Relaxed structures: P63/mmc WS2(0001) on R-3m Bi2Te3(0001)

7 cells of WS2(0001) on 4 of Bi2Te3(0001), with [1-540] along [1-210]; the film is strained by +4.9% and +4.9% in the plane and −1.7% along its normal. The learned potential PET-MAD placed the film on the substrate, for up to three pairs of terminations. DFT then relaxed up to 6 Å on each side of the interface, with the rest of the substrate held and the rest of the film rigid, and the same atoms of each slab alone.

The interface (24 Bi, 56 S, 36 Te and 28 W atoms), relaxed in r2SCAN+rVV10:
144
Lattice="8.7864 0 0 -4.3932 7.6092 0 0 0 67.2" pbc="T T F"
Te 0.007 0.005 6.911
Te 4.4 0.005 6.911
Te -2.189 3.81 6.911
Te 2.204 3.81 6.911
Bi 2.203 1.273 8.618
Bi 6.597 1.273 8.618
Bi 0.007 5.078 8.618
Bi 4.4 5.078 8.618
Te 0.003 2.54 10.682
Te 4.397 2.54 10.682
Te -2.193 6.345 10.682
Te 2.2 6.345 10.682
Bi 0 0 12.719
Bi 4.393 0 12.719
Bi -2.197 3.805 12.719
Bi 2.197 3.805 12.719
Te 2.197 1.268 14.438
Te 6.59 1.268 14.438
Te 0 5.073 14.438
Te 4.393 5.073 14.438
Te 0 2.536 17.45
Te 4.393 2.536 17.45
Te -2.197 6.341 17.45
Te 2.197 6.341 17.45
Bi 0 0 19.169
Bi 4.393 0 19.169
Bi -2.197 3.805 19.169
Bi 2.197 3.805 19.169
Te 2.197 1.268 21.207
Te 6.59 1.268 21.207
Te 0 5.073 21.207
Te 4.393 5.073 21.207
Bi 0 2.536 23.246
Bi 4.393 2.536 23.246
Bi -2.197 6.341 23.246
Bi 2.197 6.341 23.246
Te 0 0 24.965
Te 4.393 0 24.965
Te -2.197 3.805 24.965
Te 2.197 3.805 24.965
Te 2.197 1.268 27.977
Te 6.59 1.268 27.977
Te 0 5.073 27.977
Te 4.393 5.073 27.977
Bi 0 2.536 29.696
Bi 4.393 2.536 29.696
Bi -2.197 6.341 29.696
Bi 2.197 6.341 29.696
Te 4.392 0.011 31.737
Te 8.778 0 31.744
Te 2.195 3.796 31.735
Te 6.574 3.808 31.738
Bi 2.195 1.263 33.786
Bi 6.587 1.273 33.79
Bi -0.002 5.071 33.752
Bi 4.38 5.068 33.784
Te 4.384 2.534 35.502
Te 0.008 2.562 35.484
Te -2.194 6.312 35.473
Te 2.163 6.348 35.483
S 5.07 0.558 38.92
S -0.585 1.637 38.938
S 2.551 2.733 38.923
S 5.698 3.828 38.922
S 0.046 4.911 38.919
S 3.197 5.993 38.938
S -2.469 7.093 38.944
W 6.949 0.195 40.448
W 4.439 2.373 40.435
W -1.209 3.459 40.44
W 1.93 4.546 40.44
W -0.582 6.723 40.441
W 1.298 1.288 40.452
W 5.07 5.634 40.452
S 5.065 0.563 41.954
S -0.585 1.649 41.963
S 2.561 2.738 41.956
S 5.697 3.817 41.955
S 0.047 4.909 41.952
S 3.184 5.992 41.963
S -2.46 7.085 41.966
S 6.945 0.2 45.061
S 1.297 1.287 45.061
S 4.435 2.374 45.061
S -1.214 3.461 45.061
S 1.924 4.548 45.061
S 5.062 5.635 45.061
S -0.586 6.722 45.061
W 5.063 0.563 46.581
W -0.586 1.65 46.581
W 2.552 2.737 46.581
W 5.69 3.824 46.581
W 0.042 4.911 46.581
W 3.18 5.998 46.581
W -2.468 7.085 46.581
S 6.945 0.199 48.1
S 1.296 1.286 48.1
S 4.434 2.373 48.1
S -1.214 3.46 48.1
S 1.924 4.548 48.1
S 5.062 5.634 48.1
S -0.587 6.721 48.1
S 5.059 0.563 51.166
S -0.589 1.65 51.166
S 2.549 2.737 51.166
S 5.687 3.824 51.166
S 0.039 4.911 51.166
S 3.177 5.998 51.166
S -2.472 7.085 51.166
W 6.943 0.201 52.684
W 1.295 1.288 52.684
W 4.433 2.375 52.684
W -1.216 3.462 52.684
W 1.922 4.549 52.684
W 5.06 5.636 52.684
W -0.588 6.723 52.684
S 5.059 0.562 54.204
S -0.589 1.649 54.204
S 2.549 2.736 54.204
S 5.687 3.823 54.204
S 0.038 4.91 54.204
S 3.176 5.997 54.204
S -2.472 7.084 54.204
S 6.95 0.2 57.285
S 1.302 1.287 57.285
S 4.44 2.374 57.285
S -1.209 3.461 57.285
S 1.929 4.548 57.285
S 5.067 5.635 57.285
S -0.581 6.722 57.285
W 5.067 0.562 58.804
W -0.581 1.649 58.804
W 2.557 2.736 58.804
W 5.695 3.823 58.804
W 0.047 4.91 58.804
W 3.185 5.997 58.804
W -2.464 7.084 58.804
S 6.951 0.198 60.324
S 1.303 1.285 60.324
S 4.441 2.372 60.324
S -1.208 3.459 60.324
S 1.93 4.546 60.324
S 5.068 5.633 60.324
S -0.58 6.72 60.324

The strained slab of P63/mmc WS2(0001) alone (56 S and 28 W atoms), relaxed in r2SCAN+rVV10:
84
Lattice="8.7864 0 0 -4.3932 7.6092 0 0 0 34.56" pbc="T T F"
S 5.067 0.554 6.588
S -0.581 1.641 6.587
S 2.557 2.728 6.588
S 5.695 3.815 6.588
S 0.046 4.903 6.588
S 3.184 5.99 6.588
S -2.464 7.077 6.588
W 6.949 0.192 8.102
W 1.301 1.279 8.102
W 4.439 2.366 8.102
W -1.209 3.453 8.102
W 1.929 4.54 8.102
W 5.067 5.627 8.102
W -0.582 6.714 8.102
S 5.067 0.554 9.616
S -0.581 1.641 9.616
S 2.557 2.728 9.616
S 5.695 3.815 9.616
S 0.046 4.902 9.616
S 3.184 5.989 9.616
S -2.464 7.076 9.616
S 6.954 0.174 12.706
S 1.305 1.261 12.706
S 4.443 2.348 12.706
S -1.205 3.436 12.706
S 1.933 4.523 12.706
S 5.071 5.61 12.706
S -0.577 6.697 12.706
W 5.071 0.538 14.225
W -0.577 1.625 14.225
W 2.561 2.712 14.225
W 5.699 3.799 14.225
W 0.05 4.886 14.225
W 3.188 5.973 14.225
W -2.46 7.06 14.225
S 6.953 0.174 15.744
S 1.305 1.261 15.744
S 4.443 2.348 15.744
S -1.206 3.435 15.744
S 1.932 4.522 15.744
S 5.07 5.609 15.744
S -0.578 6.696 15.744
S 5.068 0.538 18.81
S -0.58 1.625 18.81
S 2.558 2.712 18.81
S 5.696 3.799 18.81
S 0.047 4.886 18.81
S 3.185 5.973 18.81
S -2.463 7.06 18.81
W 6.952 0.175 20.329
W 1.303 1.262 20.329
W 4.441 2.349 20.329
W -1.207 3.436 20.329
W 1.931 4.523 20.329
W 5.069 5.61 20.329
W -0.58 6.697 20.329
S 5.068 0.536 21.848
S -0.581 1.623 21.848
S 2.557 2.71 21.848
S 5.695 3.798 21.848
S 0.047 4.885 21.848
S 3.185 5.972 21.848
S -2.464 7.059 21.848
S 6.959 0.175 24.93
S 1.31 1.262 24.93
S 4.448 2.349 24.93
S -1.2 3.436 24.93
S 1.938 4.523 24.93
S 5.076 5.61 24.93
S -0.572 6.697 24.93
W 5.076 0.537 26.448
W -0.572 1.624 26.448
W 2.566 2.711 26.448
W 5.703 3.798 26.448
W 0.055 4.885 26.448
W 3.193 5.972 26.448
W -2.455 7.059 26.448
S 6.96 0.173 27.968
S 1.311 1.26 27.968
S 4.449 2.347 27.968
S -1.199 3.434 27.968
S 1.939 4.521 27.968
S 5.077 5.608 27.968
S -0.572 6.695 27.968
